Relaxed crystal structures

Pt2SnGe2 (P63/mmc), relaxed in r2SCAN:
{"group": "P6_3/mmc", "cell": {"a": 4.161, "c": 12.617}, "sites": [["Pt", "4f", "1/3", "2/3", 0.1364], ["Sn", "2b", 0, 0, 0.25], ["Ge", "4f", "1/3", "2/3", 0.9337]]}

Pt2GaGe2 (P63/mmc), relaxed in r2SCAN:
{"group": "P6_3/mmc", "cell": {"a": 4.017, "c": 12.569}, "sites": [["Pt", "4f", "1/3", "2/3", 0.141], ["Ga", "2b", 0, 0, 0.25], ["Ge", "4f", "1/3", "2/3", 0.9336]]}
